Relaxed structures from a DFT study of In on Pt's site at the coherent twin boundary on (111) in Pt (Fm-3m)

They can include metastable forms and reference structures, such as a clean host or a free molecule. Learned potentials proposed many of the starting structures, and made any amorphous part.

A guest at one site (InPt191), relaxed in r2SCAN:
192
Lattice="8.3613 -4.8274 0 0 9.6548 0 0 0 36.4897" pbc="T T T"
Pt 5.574 -3.218 2.23
Pt 1.397 -0.805 2.233
Pt 4.178 -0.805 2.233
Pt 6.959 -0.8 2.224
Pt 0.001 1.612 2.233
Pt 2.787 1.609 2.241
Pt 5.573 1.612 2.233
Pt 1.392 4.02 2.233
Pt 4.183 4.02 2.233
Pt 6.976 4.028 2.224
Pt 0 6.437 2.23
Pt 2.787 6.427 2.224
Pt 6.97 -4.02 4.505
Pt 5.57 -1.609 4.505
Pt 8.349 -1.602 4.492
Pt 1.394 0.805 4.515
Pt 4.18 0.805 4.515
Pt 6.965 0.808 4.505
Pt 2.787 3.218 4.515
Pt 5.587 3.226 4.492
Pt 1.392 5.628 4.505
Pt 4.182 5.628 4.505
Pt 0.004 8.046 4.505
Pt 2.787 8.031 4.492
Pt 4.182 -2.41 6.778
Pt 6.971 -2.417 6.778
Pt 2.787 -0.005 6.782
Pt 5.58 -0.003 6.781
Pt 1.389 2.416 6.782
Pt 4.185 2.416 6.782
Pt 6.965 2.411 6.778
Pt 0.004 4.826 6.778
Pt 2.787 4.834 6.781
Pt 5.57 4.826 6.778
Pt 8.356 4.824 6.781
Pt 1.393 7.245 6.778
Pt 5.574 -3.218 9.085
Pt 8.347 -3.222 9.085
Pt 4.191 -0.815 9.085
Pt 6.972 -0.807 9.085
In 2.787 1.609 9.085
Pt 5.588 1.606 9.085
Pt 1.389 4.037 9.085
Pt 4.185 4.037 9.085
Pt 6.963 4.02 9.085
Pt 0 6.437 9.085
Pt 2.787 6.442 9.085
Pt 1.384 8.84 9.085
Pt 4.182 -2.41 11.393
Pt 6.971 -2.417 11.393
Pt 2.787 -0.005 11.389
Pt 5.58 -0.003 11.39
Pt 1.389 2.416 11.389
Pt 4.185 2.416 11.389
Pt 6.965 2.411 11.393
Pt 0.004 4.826 11.393
Pt 2.787 4.834 11.39
Pt 5.57 4.826 11.393
Pt 8.356 4.824 11.39
Pt 1.393 7.245 11.393
Pt 6.97 -4.02 13.665
Pt 5.57 -1.609 13.665
Pt 8.349 -1.602 13.679
Pt 1.394 0.805 13.656
Pt 4.18 0.805 13.656
Pt 6.965 0.808 13.665
Pt 2.787 3.218 13.656
Pt 5.587 3.226 13.679
Pt 1.392 5.628 13.665
Pt 4.182 5.628 13.665
Pt 0.004 8.046 13.665
Pt 2.787 8.031 13.679
Pt 5.574 -3.218 15.94
Pt 1.397 -0.805 15.938
Pt 4.178 -0.805 15.938
Pt 6.959 -0.8 15.947
Pt 0.001 1.612 15.938
Pt 2.787 1.609 15.93
Pt 5.573 1.612 15.938
Pt 1.392 4.02 15.938
Pt 4.183 4.02 15.938
Pt 6.976 4.028 15.947
Pt 0 6.437 15.94
Pt 2.787 6.427 15.947
Pt 4.181 -2.413 18.215
Pt 6.968 -2.414 18.215
Pt 0.001 0 18.213
Pt 2.787 0 18.211
Pt 5.573 0 18.213
Pt 1.394 2.413 18.211
Pt 4.18 2.413 18.211
Pt 6.968 2.413 18.215
Pt 0 4.827 18.215
Pt 2.787 4.827 18.213
Pt 5.574 4.827 18.215
Pt 1.393 7.241 18.215
Pt 6.967 -4.023 20.489
Pt 2.787 -1.609 20.488
Pt 5.575 -1.609 20.489
Pt 1.393 0.804 20.484
Pt 4.181 0.804 20.484
Pt 6.968 0.804 20.489
Pt 0 3.218 20.488
Pt 2.787 3.219 20.484
Pt 5.574 3.218 20.488
Pt 1.394 5.632 20.489
Pt 4.181 5.632 20.489
Pt 0 8.046 20.489
Pt 5.574 -3.218 22.762
Pt 1.393 -0.804 22.76
Pt 4.181 -0.804 22.76
Pt 6.968 -0.805 22.762
Pt 0.001 1.609 22.76
Pt 2.787 1.609 22.758
Pt 5.574 1.609 22.76
Pt 1.394 4.022 22.76
Pt 4.18 4.022 22.76
Pt 6.967 4.023 22.762
Pt 0 6.437 22.762
Pt 2.787 6.437 22.762
Pt 4.181 -2.413 25.031
Pt 6.968 -2.414 25.031
Pt 0 0 25.03
Pt 2.787 0 25.029
Pt 5.574 0 25.03
Pt 1.394 2.414 25.029
Pt 4.18 2.414 25.029
Pt 6.967 2.413 25.031
Pt 0 4.827 25.031
Pt 2.787 4.827 25.03
Pt 5.574 4.827 25.031
Pt 1.393 7.242 25.031
Pt 6.968 -4.023 27.33
Pt 2.787 -1.609 27.33
Pt 5.574 -1.609 27.33
Pt 1.394 0.805 27.33
Pt 4.181 0.805 27.33
Pt 6.968 0.805 27.33
Pt 0 3.218 27.33
Pt 2.787 3.218 27.33
Pt 5.574 3.218 27.33
Pt 1.393 5.632 27.33
Pt 4.181 5.632 27.33
Pt 0 8.046 27.33
Pt 4.181 -2.413 29.63
Pt 6.968 -2.414 29.63
Pt 0 0 29.63
Pt 2.787 0 29.631
Pt 5.574 0 29.63
Pt 1.394 2.414 29.631
Pt 4.18 2.414 29.631
Pt 6.967 2.413 29.63
Pt 0 4.827 29.63
Pt 2.787 4.827 29.63
Pt 5.574 4.827 29.63
Pt 1.393 7.242 29.63
Pt 5.574 -3.218 31.898
Pt 1.393 -0.804 31.901
Pt 4.181 -0.804 31.901
Pt 6.968 -0.805 31.899
Pt 0.001 1.609 31.901
Pt 2.787 1.609 31.903
Pt 5.574 1.609 31.901
Pt 1.394 4.022 31.901
Pt 4.18 4.022 31.901
Pt 6.967 4.023 31.899
Pt 0 6.437 31.898
Pt 2.787 6.437 31.899
Pt 6.967 -4.023 34.171
Pt 2.787 -1.609 34.172
Pt 5.575 -1.609 34.171
Pt 1.393 0.804 34.176
Pt 4.181 0.804 34.176
Pt 6.968 0.804 34.171
Pt 0 3.218 34.172
Pt 2.787 3.219 34.176
Pt 5.574 3.218 34.172
Pt 1.394 5.632 34.171
Pt 4.181 5.632 34.171
Pt 0 8.046 34.171
Pt 4.181 -2.413 36.445
Pt 6.968 -2.414 36.445
Pt 0.001 0 36.447
Pt 2.787 0 36.45
Pt 5.573 0 36.447
Pt 1.394 2.413 36.45
Pt 4.18 2.413 36.45
Pt 6.968 2.413 36.445
Pt 0 4.827 36.445
Pt 2.787 4.827 36.447
Pt 5.574 4.827 36.445
Pt 1.393 7.241 36.445

A guest at one site (InPt191), relaxed in r2SCAN:
192
Lattice="8.3613 -4.8274 0 0 9.6548 0 0 0 36.4897" pbc="T T T"
Pt 5.561 -3.211 2.218
Pt 1.394 -0.805 2.243
Pt 4.178 -0.801 2.229
Pt 6.966 -0.808 2.229
Pt 0 1.609 2.243
Pt 2.8 1.617 2.218
Pt 5.578 1.609 2.229
Pt 1.395 4.019 2.229
Pt 4.183 4.026 2.229
Pt 6.968 4.023 2.243
Pt 0 6.422 2.218
Pt 2.783 6.437 2.229
Pt 6.967 -4.023 4.512
Pt 2.795 -1.614 4.509
Pt 5.583 -1.612 4.505
Pt 1.394 0.805 4.512
Pt 4.174 0.799 4.505
Pt 6.966 0.813 4.505
Pt 0 3.228 4.509
Pt 2.779 3.215 4.505
Pt 5.566 3.213 4.509
Pt 1.395 5.641 4.505
Pt 4.187 5.626 4.505
Pt 0 8.045 4.512
Pt 4.185 -2.416 6.778
Pt 6.966 -2.406 6.785
In 0 0 6.829
Pt 2.795 -0.003 6.785
Pt 5.574 0 6.774
Pt 1.395 2.422 6.785
Pt 4.176 2.411 6.778
Pt 6.962 2.408 6.785
Pt 0 4.833 6.778
Pt 2.787 4.827 6.774
Pt 5.566 4.825 6.785
Pt 1.4 7.236 6.785
Pt 5.576 -3.219 9.089
Pt 1.42 -0.82 9.109
Pt 4.187 -0.805 9.084
Pt 6.965 -0.799 9.084
Pt 0 1.64 9.109
Pt 2.786 1.608 9.089
Pt 5.571 1.604 9.084
Pt 1.396 4.029 9.084
Pt 4.174 4.022 9.084
Pt 6.941 4.008 9.109
Pt 0 6.438 9.089
Pt 2.791 6.431 9.084
Pt 4.171 -2.408 11.389
Pt 6.959 -2.416 11.401
Pt 0 0 11.393
Pt 2.789 0.009 11.401
Pt 5.574 0 11.391
Pt 1.402 2.411 11.401
Pt 4.191 2.419 11.389
Pt 6.974 2.407 11.401
Pt 0 4.816 11.389
Pt 2.787 4.827 11.391
Pt 5.572 4.836 11.401
Pt 1.387 7.235 11.401
Pt 6.967 -4.022 13.668
Pt 2.784 -1.608 13.664
Pt 5.569 -1.608 13.666
Pt 1.394 0.805 13.668
Pt 4.184 0.809 13.666
Pt 6.969 0.799 13.666
Pt 0 3.215 13.664
Pt 2.792 3.219 13.666
Pt 5.577 3.22 13.664
Pt 1.392 5.627 13.666
Pt 4.177 5.636 13.666
Pt 0 8.045 13.668
Pt 5.573 -3.217 15.939
Pt 1.393 -0.805 15.938
Pt 4.18 -0.804 15.938
Pt 6.967 -0.806 15.938
Pt 0 1.609 15.938
Pt 2.789 1.61 15.939
Pt 5.575 1.609 15.938
Pt 1.394 4.022 15.938
Pt 4.182 4.024 15.938
Pt 6.968 4.023 15.938
Pt 0 6.435 15.939
Pt 2.786 6.437 15.938
Pt 4.181 -2.414 18.213
Pt 6.968 -2.414 18.212
Pt 0 0 18.213
Pt 2.787 0 18.212
Pt 5.574 0 18.213
Pt 1.393 2.414 18.212
Pt 4.181 2.414 18.213
Pt 6.968 2.414 18.212
Pt 0 4.827 18.213
Pt 2.787 4.827 18.213
Pt 5.574 4.827 18.212
Pt 1.394 7.241 18.212
Pt 6.968 -4.023 20.487
Pt 2.787 -1.609 20.486
Pt 5.574 -1.609 20.487
Pt 1.393 0.804 20.487
Pt 4.18 0.804 20.487
Pt 6.968 0.805 20.487
Pt 0 3.218 20.486
Pt 2.787 3.218 20.487
Pt 5.574 3.218 20.486
Pt 1.394 5.632 20.487
Pt 4.181 5.632 20.487
Pt 0 8.046 20.487
Pt 5.574 -3.218 22.759
Pt 1.393 -0.805 22.76
Pt 4.18 -0.804 22.759
Pt 6.968 -0.805 22.759
Pt 0 1.609 22.76
Pt 2.787 1.609 22.759
Pt 5.574 1.609 22.759
Pt 1.394 4.023 22.759
Pt 4.181 4.023 22.759
Pt 6.968 4.023 22.76
Pt 0 6.436 22.759
Pt 2.787 6.437 22.759
Pt 4.18 -2.414 25.028
Pt 6.968 -2.414 25.029
Pt 0 0 25.031
Pt 2.787 0 25.029
Pt 5.574 0 25.028
Pt 1.393 2.413 25.029
Pt 4.181 2.414 25.028
Pt 6.968 2.414 25.029
Pt 0 4.827 25.028
Pt 2.787 4.827 25.028
Pt 5.575 4.828 25.029
Pt 1.393 7.241 25.029
Pt 6.967 -4.023 27.33
Pt 2.787 -1.609 27.329
Pt 5.574 -1.609 27.327
Pt 1.394 0.805 27.33
Pt 4.181 0.805 27.327
Pt 6.968 0.804 27.327
Pt 0 3.218 27.329
Pt 2.787 3.218 27.327
Pt 5.574 3.218 27.329
Pt 1.394 5.632 27.327
Pt 4.18 5.632 27.327
Pt 0 8.045 27.33
Pt 4.182 -2.415 29.626
Pt 6.969 -2.414 29.629
Pt 0 0 29.632
Pt 2.786 -0.001 29.629
Pt 5.574 0 29.625
Pt 1.392 2.414 29.629
Pt 4.179 2.413 29.626
Pt 6.967 2.415 29.629
Pt 0 4.829 29.626
Pt 2.787 4.827 29.625
Pt 5.575 4.827 29.629
Pt 1.394 7.242 29.629
Pt 5.575 -3.219 31.897
Pt 1.394 -0.805 31.902
Pt 4.181 -0.805 31.895
Pt 6.968 -0.804 31.895
Pt 0 1.61 31.902
Pt 2.787 1.609 31.897
Pt 5.574 1.609 31.895
Pt 1.393 4.023 31.895
Pt 4.18 4.022 31.895
Pt 6.967 4.023 31.902
Pt 0 6.437 31.897
Pt 2.788 6.436 31.895
Pt 6.969 -4.023 34.174
Pt 2.787 -1.609 34.17
Pt 5.575 -1.609 34.167
Pt 1.393 0.804 34.174
Pt 4.18 0.804 34.167
Pt 6.967 0.805 34.167
Pt 0 3.218 34.17
Pt 2.786 3.218 34.167
Pt 5.574 3.218 34.17
Pt 1.394 5.633 34.167
Pt 4.181 5.631 34.167
Pt 0 8.047 34.174
Pt 4.173 -2.409 36.436
Pt 6.966 -2.417 36.446
Pt 2.785 0.003 36.446
Pt 5.574 0 36.442
Pt 1.395 2.411 36.446
Pt 4.189 2.418 36.436
Pt 6.971 2.414 36.446
Pt 0 4.818 36.436
Pt 2.787 4.827 36.442
Pt 5.576 4.83 36.446
Pt 1.39 7.241 36.446
Pt 0 0 36.458

A guest at one site (InPt191), relaxed in r2SCAN:
192
Lattice="8.3613 -4.8274 0 0 9.6548 0 0 0 36.4897" pbc="T T T"
Pt 8.356 -3.215 2.227
Pt 4.188 -0.809 2.235
Pt 6.973 -0.806 2.234
Pt 2.792 1.612 2.227
Pt 5.571 1.605 2.234
Pt 8.36 1.614 2.234
Pt 1.394 4.031 2.235
Pt 4.175 4.022 2.234
Pt 6.961 4.019 2.235
Pt 2.789 6.442 2.234
Pt 5.578 6.432 2.234
Pt 1.394 8.844 2.227
Pt 5.574 -1.609 4.513
Pt 8.357 -1.603 4.513
In 1.394 0.805 4.515
Pt 4.188 0.805 4.513
Pt 6.968 0.805 4.513
Pt 2.791 3.225 4.513
Pt 5.575 3.219 4.513
Pt 8.358 3.212 4.513
Pt 1.394 5.631 4.513
Pt 4.181 5.632 4.513
Pt 6.96 5.632 4.513
Pt 2.791 8.039 4.513
Pt 6.96 -2.409 6.788
Pt 2.792 -0.003 6.796
Pt 5.57 0.005 6.79
Pt 8.359 -0.005 6.79
Pt 1.394 2.42 6.796
Pt 4.188 2.418 6.788
Pt 6.974 2.415 6.79
Pt 2.789 4.822 6.79
Pt 5.578 4.832 6.79
Pt 8.356 4.824 6.796
Pt 1.394 7.233 6.788
Pt 4.175 7.242 6.79
Pt 1.394 -0.801 9.084
Pt 4.208 -0.82 9.109
Pt 6.982 -0.806 9.095
Pt 0.003 1.608 9.084
Pt 2.784 1.608 9.084
Pt 5.566 1.598 9.095
Pt 8.356 1.622 9.095
Pt 4.167 4.021 9.095
Pt 6.94 4.007 9.109
Pt 1.394 4.055 9.109
Pt 2.793 6.449 9.095
Pt 5.583 6.425 9.095
Pt 4.183 -2.416 11.402
Pt 6.971 -2.415 11.394
Pt -0.001 0 11.387
Pt 2.788 0 11.387
Pt 5.577 -0.001 11.402
Pt 1.394 2.414 11.387
Pt 4.178 2.412 11.394
Pt 6.965 2.411 11.402
Pt -0.001 4.831 11.402
Pt 2.788 4.831 11.402
Pt 5.571 4.826 11.402
Pt 1.394 7.244 11.394
Pt 6.969 -4.023 13.664
Pt 2.787 -1.608 13.664
Pt 5.576 -1.61 13.669
Pt 1.394 0.805 13.658
Pt 4.179 0.804 13.664
Pt 6.968 0.805 13.668
Pt 0.001 3.217 13.664
Pt 2.786 3.217 13.664
Pt 5.573 3.217 13.669
Pt 1.394 5.634 13.669
Pt 4.181 5.632 13.668
Pt 0 8.047 13.664
Pt 5.574 -3.218 15.938
Pt 1.394 -0.804 15.935
Pt 4.18 -0.804 15.937
Pt 6.968 -0.805 15.938
Pt 0 1.609 15.935
Pt 2.787 1.609 15.935
Pt 5.574 1.609 15.938
Pt 1.394 4.022 15.937
Pt 4.181 4.023 15.938
Pt 6.969 4.023 15.937
Pt 0 6.437 15.938
Pt 2.787 6.437 15.938
Pt 4.181 -2.414 18.211
Pt 6.968 -2.414 18.211
Pt 0 0 18.21
Pt 2.787 0 18.21
Pt 5.574 0 18.211
Pt 1.394 2.413 18.21
Pt 4.18 2.413 18.211
Pt 6.968 2.414 18.211
Pt 0 4.827 18.211
Pt 2.787 4.827 18.211
Pt 5.574 4.827 18.211
Pt 1.394 7.241 18.211
Pt 6.968 -4.023 20.485
Pt 2.787 -1.609 20.485
Pt 5.575 -1.609 20.485
Pt 1.394 0.805 20.485
Pt 4.18 0.804 20.485
Pt 6.968 0.805 20.486
Pt 0 3.218 20.485
Pt 2.787 3.218 20.485
Pt 5.574 3.218 20.485
Pt 1.394 5.632 20.485
Pt 4.181 5.632 20.486
Pt 0 8.046 20.485
Pt 5.574 -3.218 22.758
Pt 1.394 -0.804 22.758
Pt 4.181 -0.805 22.758
Pt 6.968 -0.805 22.758
Pt 0 1.609 22.758
Pt 2.787 1.609 22.758
Pt 5.574 1.609 22.758
Pt 1.394 4.023 22.758
Pt 4.18 4.023 22.758
Pt 6.968 4.023 22.758
Pt 0 6.437 22.758
Pt 2.787 6.437 22.758
Pt 4.181 -2.414 25.027
Pt 6.968 -2.414 25.027
Pt 0 0 25.028
Pt 2.787 0 25.028
Pt 5.574 0 25.027
Pt 1.394 2.413 25.028
Pt 4.18 2.413 25.027
Pt 6.968 2.414 25.027
Pt 0 4.827 25.027
Pt 2.787 4.827 25.027
Pt 5.574 4.827 25.027
Pt 1.394 7.242 25.027
Pt 6.968 -4.023 27.327
Pt 2.787 -1.609 27.327
Pt 5.575 -1.61 27.325
Pt 1.394 0.805 27.329
Pt 4.18 0.804 27.327
Pt 6.968 0.805 27.324
Pt 0.001 3.218 27.327
Pt 2.787 3.218 27.327
Pt 5.574 3.218 27.325
Pt 1.394 5.633 27.325
Pt 4.181 5.632 27.324
Pt 0 8.046 27.327
Pt 4.181 -2.414 29.624
Pt 6.968 -2.414 29.626
Pt 0 0 29.629
Pt 2.788 0 29.629
Pt 5.574 0 29.624
Pt 1.394 2.414 29.629
Pt 4.181 2.414 29.626
Pt 6.967 2.414 29.624
Pt 0 4.828 29.624
Pt 2.787 4.828 29.624
Pt 5.574 4.827 29.624
Pt 1.394 7.241 29.626
Pt 5.574 -3.219 31.893
Pt 1.394 -0.804 31.897
Pt 4.18 -0.804 31.895
Pt 6.968 -0.804 31.893
Pt 0 1.609 31.897
Pt 2.787 1.609 31.897
Pt 5.574 1.609 31.893
Pt 1.394 4.022 31.895
Pt 4.18 4.023 31.893
Pt 6.969 4.023 31.895
Pt 0 6.437 31.893
Pt 2.788 6.437 31.893
Pt 6.969 -4.02 34.168
Pt 5.565 -1.604 34.16
Pt 8.359 -1.612 34.168
Pt 1.394 0.805 34.177
Pt 4.179 0.808 34.168
Pt 6.968 0.805 34.167
Pt 2.789 3.216 34.168
Pt 5.583 3.223 34.16
Pt 1.394 5.622 34.16
Pt 4.181 5.632 34.167
Pt 0.003 8.045 34.168
Pt 2.784 8.045 34.168
Pt 6.952 -2.405 36.43
Pt 5.572 0.004 36.444
Pt 8.359 -0.004 36.444
Pt 4.196 2.423 36.43
Pt 6.972 2.414 36.444
Pt 2.789 4.823 36.444
Pt 5.577 4.831 36.444
Pt 1.394 7.223 36.43
Pt 4.176 7.241 36.444
Pt 0 0 36.451
Pt 2.787 0 36.451
Pt 1.394 2.414 36.451

A guest at one site (InPt191), relaxed in r2SCAN:
192
Lattice="8.3613 -4.8274 0 0 9.6548 0 0 0 36.4897" pbc="T T T"
Pt 5.574 -3.218 2.239
Pt 8.353 -3.218 2.239
Pt 4.184 -0.812 2.239
Pt 6.967 -0.804 2.239
In 2.787 1.609 2.236
Pt 5.582 1.61 2.239
Pt 1.389 4.029 2.239
Pt 4.185 4.029 2.239
Pt 6.968 4.023 2.239
Pt 0 6.437 2.239
Pt 2.787 6.436 2.239
Pt 1.39 8.843 2.239
Pt 6.972 -4.018 4.518
Pt 5.568 -1.608 4.518
Pt 8.354 -1.605 4.518
Pt 1.389 0.802 4.524
Pt 4.185 0.802 4.524
Pt 6.963 0.809 4.518
Pt 2.787 3.223 4.524
Pt 5.582 3.222 4.518
Pt 1.392 5.626 4.518
Pt 4.182 5.626 4.518
Pt 0.006 8.047 4.518
Pt 2.787 8.037 4.518
Pt 4.183 -2.41 6.793
Pt 6.97 -2.417 6.793
Pt 2.787 -0.001 6.786
Pt 5.588 -0.008 6.807
Pt 1.393 2.414 6.786
Pt 4.181 2.414 6.786
Pt 6.966 2.41 6.793
Pt 0.004 4.827 6.793
Pt 2.787 4.844 6.807
Pt 5.57 4.827 6.793
Pt 8.347 4.819 6.807
Pt 1.392 7.245 6.793
Pt 5.574 -3.218 9.094
Pt 1.39 -0.801 9.094
Pt 4.184 -0.801 9.094
Pt 6.979 -0.811 9.103
Pt 0.001 1.604 9.094
Pt 2.787 1.609 9.085
Pt 5.573 1.604 9.094
Pt 1.398 4.024 9.094
Pt 4.176 4.024 9.094
Pt 6.957 4.016 9.103
Pt 0 6.437 9.094
Pt 2.787 6.449 9.103
Pt 4.181 -2.412 11.396
Pt 6.969 -2.415 11.396
Pt -0.001 0 11.396
Pt 2.787 0.001 11.391
Pt 5.575 0 11.396
Pt 1.394 2.413 11.391
Pt 4.18 2.413 11.391
Pt 6.967 2.412 11.396
Pt 0.002 4.827 11.396
Pt 2.787 4.828 11.396
Pt 5.573 4.827 11.396
Pt 1.393 7.242 11.396
Pt 6.968 -4.022 13.663
Pt 2.787 -1.609 13.663
Pt 5.573 -1.609 13.663
Pt 1.394 0.805 13.662
Pt 4.18 0.805 13.662
Pt 6.967 0.805 13.663
Pt 0 3.218 13.663
Pt 2.787 3.217 13.662
Pt 5.574 3.218 13.663
Pt 1.393 5.631 13.663
Pt 4.181 5.631 13.663
Pt 0.001 8.046 13.663
Pt 5.574 -3.218 15.935
Pt 1.394 -0.804 15.935
Pt 4.18 -0.804 15.935
Pt 6.968 -0.804 15.935
Pt 0 1.609 15.935
Pt 2.787 1.609 15.935
Pt 5.574 1.609 15.935
Pt 1.394 4.023 15.935
Pt 4.181 4.023 15.935
Pt 6.968 4.023 15.935
Pt 0 6.437 15.935
Pt 2.787 6.436 15.935
Pt 4.181 -2.414 18.21
Pt 6.968 -2.414 18.21
Pt 0 0 18.209
Pt 2.787 0 18.209
Pt 5.574 0 18.209
Pt 1.394 2.414 18.209
Pt 4.181 2.414 18.209
Pt 6.968 2.414 18.21
Pt 0 4.827 18.21
Pt 2.787 4.827 18.209
Pt 5.574 4.827 18.21
Pt 1.393 7.241 18.21
Pt 6.968 -4.023 20.483
Pt 2.787 -1.609 20.484
Pt 5.574 -1.609 20.483
Pt 1.394 0.805 20.484
Pt 4.181 0.805 20.484
Pt 6.968 0.804 20.483
Pt 0 3.218 20.484
Pt 2.787 3.218 20.484
Pt 5.574 3.218 20.484
Pt 1.394 5.632 20.483
Pt 4.18 5.632 20.483
Pt 0 8.046 20.483
Pt 5.574 -3.218 22.755
Pt 1.394 -0.804 22.756
Pt 4.181 -0.804 22.756
Pt 6.968 -0.805 22.756
Pt 0 1.609 22.756
Pt 2.787 1.609 22.758
Pt 5.574 1.609 22.756
Pt 1.394 4.023 22.756
Pt 4.181 4.023 22.756
Pt 6.968 4.023 22.756
Pt 0 6.437 22.755
Pt 2.787 6.436 22.756
Pt 4.18 -2.414 25.024
Pt 6.968 -2.413 25.024
Pt 0.001 0.001 25.026
Pt 2.787 0 25.028
Pt 5.573 0.001 25.026
Pt 1.394 2.413 25.028
Pt 4.18 2.413 25.028
Pt 6.968 2.414 25.024
Pt 0 4.827 25.024
Pt 2.787 4.826 25.026
Pt 5.575 4.827 25.024
Pt 1.394 7.241 25.024
Pt 6.967 -4.023 27.323
Pt 2.787 -1.609 27.324
Pt 5.574 -1.609 27.323
Pt 1.393 0.804 27.329
Pt 4.181 0.804 27.329
Pt 6.968 0.805 27.323
Pt 0 3.218 27.324
Pt 2.787 3.219 27.329
Pt 5.574 3.218 27.324
Pt 1.393 5.632 27.323
Pt 4.181 5.632 27.323
Pt 0 8.045 27.323
Pt 4.181 -2.413 29.622
Pt 6.968 -2.414 29.622
Pt 0.001 0 29.624
Pt 2.787 0 29.626
Pt 5.574 0 29.624
Pt 1.394 2.414 29.626
Pt 4.18 2.414 29.626
Pt 6.968 2.413 29.622
Pt 0.001 4.828 29.622
Pt 2.787 4.827 29.624
Pt 5.574 4.828 29.622
Pt 1.393 7.241 29.622
Pt 5.574 -3.218 31.893
Pt 1.397 -0.805 31.894
Pt 4.177 -0.805 31.894
Pt 6.958 -0.799 31.886
Pt 0.001 1.612 31.894
Pt 2.787 1.609 31.902
Pt 5.573 1.612 31.894
Pt 1.391 4.02 31.894
Pt 4.183 4.02 31.894
Pt 6.977 4.028 31.886
Pt 0 6.437 31.893
Pt 2.787 6.426 31.886
Pt 6.97 -4.019 34.168
Pt 5.569 -1.609 34.168
Pt 8.346 -1.6 34.154
Pt 1.393 0.804 34.175
Pt 4.181 0.804 34.175
Pt 6.965 0.809 34.168
Pt 2.787 3.219 34.175
Pt 5.59 3.227 34.154
Pt 1.391 5.627 34.168
Pt 4.183 5.627 34.168
Pt 0.005 8.046 34.168
Pt 2.787 8.028 34.154
Pt 4.182 -2.409 36.448
Pt 6.971 -2.418 36.448
Pt 2.787 -0.007 36.44
Pt 5.581 -0.004 36.448
Pt 1.388 2.417 36.44
Pt 4.186 2.417 36.44
Pt 6.964 2.41 36.448
Pt 0.005 4.826 36.448
Pt 2.787 4.835 36.448
Pt 5.569 4.826 36.448
Pt 8.354 4.823 36.448
Pt 1.392 7.246 36.448
